Relaxed structures: Pnma YF3(010) on I-42m Cu2ZnGeS4(110)

3 cells of YF3(010) on 2 of Cu2ZnGeS4(110), with [101] along [1-10]; the film is strained by −0.6% and −4.5% in the plane and +2.2% along its normal. The learned potential PET-MAD placed the film on the substrate, for up to three pairs of terminations. DFT then relaxed up to 6 Å on each side of the interface, with the rest of the substrate held and the rest of the film rigid, and the same atoms of each slab alone.

The strained slab of Pnma YF3(010) alone (108 F and 36 Y atoms), relaxed in r2SCAN+rVV10:
144
Lattice="4.2816 6.0871 0 -8.6539 6.0871 0 0 0 33.6" pbc="T T F"
F -1.61 1.756 6.764
F -3.068 5.815 6.764
F 0.133 5.88 6.769
F -7.062 7.908 6.77
F -4.525 9.873 6.764
F -1.324 9.938 6.77
F -0.125 0.15 8.016
F 1.729 4.009 8.004
F -1.583 4.207 8.015
F -5.466 6.039 8.005
F 0.272 8.068 8.004
F -3.04 8.265 8.014
Y -0.047 2.586 8.058
Y -3.863 4.199 8.057
Y 1.876 6.228 8.056
Y -1.504 6.645 8.058
Y -5.32 8.258 8.056
Y -2.961 10.704 8.058
F -1.66 1.764 9.396
F -3.117 5.822 9.396
F 0.106 5.858 9.396
F -7.089 7.888 9.396
F -4.574 9.881 9.396
F -1.351 9.916 9.396
F -3.341 3.473 10.239
F -0.104 3.475 10.24
F -7.3 5.505 10.24
F 2.398 5.501 10.239
F -4.798 7.531 10.239
F -1.562 7.534 10.24
F -0.174 0.987 11.566
Y -1.714 2.61 11.563
F 2.216 3.331 11.568
F -1.631 5.045 11.567
Y 0.603 5.168 11.563
F -4.981 5.36 11.568
Y -3.172 6.668 11.562
Y -6.593 7.197 11.563
F 0.758 7.389 11.568
F -3.089 9.103 11.567
Y -0.855 9.226 11.563
Y -4.629 10.726 11.562
F -3.338 3.499 12.866
F -0.087 3.461 12.869
F -7.284 5.489 12.869
F 2.401 5.528 12.866
F -1.544 7.518 12.869
F -4.795 7.557 12.866
F -1.679 1.796 13.748
F -3.136 5.854 13.748
F -4.594 9.912 13.748
F 0.116 5.816 13.75
F -7.08 7.845 13.75
F -1.341 9.874 13.75
F -0.133 0.221 15.054
Y -0.053 2.653 15.055
F 1.762 3.948 15.053
Y -3.816 4.134 15.055
F -1.591 4.279 15.054
F -5.434 5.977 15.053
Y 1.923 6.163 15.055
Y -1.51 6.711 15.055
F 0.305 8.006 15.053
Y -5.273 8.192 15.055
F -3.048 8.337 15.054
Y -2.968 10.77 15.055
F -1.678 1.796 16.361
F 0.115 5.818 16.361
F -3.136 5.854 16.361
F -7.082 7.847 16.361
F -4.593 9.912 16.361
F -1.343 9.876 16.361
F -3.338 3.501 17.243
F -0.085 3.46 17.241
F -7.282 5.489 17.241
F 2.401 5.53 17.243
F -1.543 7.518 17.241
F -4.795 7.559 17.243
F -0.175 0.979 18.549
Y -1.713 2.604 18.547
F 2.212 3.338 18.549
F -1.632 5.037 18.549
Y 0.594 5.182 18.547
F -4.985 5.367 18.549
Y -3.171 6.662 18.547
Y -6.603 7.211 18.547
F 0.754 7.396 18.549
F -3.09 9.095 18.549
Y -0.864 9.24 18.547
Y -4.628 10.72 18.547
F -3.338 3.499 19.852
F -0.087 3.461 19.855
F -7.284 5.489 19.855
F 2.401 5.528 19.852
F -1.544 7.518 19.855
F -4.795 7.557 19.852
F -1.679 1.796 20.733
F 0.116 5.816 20.736
F -3.136 5.854 20.733
F -7.08 7.845 20.736
F -4.594 9.912 20.733
F -1.341 9.874 20.736
F -0.132 0.217 22.04
Y -0.053 2.653 22.049
F 1.764 3.951 22.035
Y -3.823 4.141 22.049
F -1.59 4.275 22.04
F -5.433 5.98 22.035
Y 1.916 6.17 22.049
Y -1.51 6.712 22.049
F 0.307 8.009 22.035
Y -5.28 8.199 22.049
F -3.048 8.333 22.04
Y -2.967 10.77 22.049
F -1.662 1.785 23.365
F -3.119 5.843 23.365
F 0.119 5.84 23.367
F -7.077 7.869 23.367
F -4.577 9.901 23.365
F -1.338 9.898 23.367
F -3.331 3.458 24.218
F -0.106 3.49 24.218
F -7.303 5.52 24.218
F 2.408 5.487 24.218
F -4.788 7.516 24.218
F -1.564 7.549 24.218
F -0.185 1.046 25.6
Y -1.721 2.664 25.558
F 2.24 3.278 25.614
F -1.642 5.104 25.6
Y 0.635 5.119 25.561
F -4.957 5.307 25.614
Y -3.179 6.723 25.558
Y -6.562 7.148 25.561
F 0.782 7.336 25.614
F -3.1 9.162 25.6
Y -0.823 9.177 25.561
Y -4.636 10.781 25.558
F -3.365 3.436 26.857
F -0.16 3.494 26.861
F -7.356 5.523 26.861
F 2.374 5.465 26.857
F -4.822 7.494 26.857
F -1.618 7.552 26.861
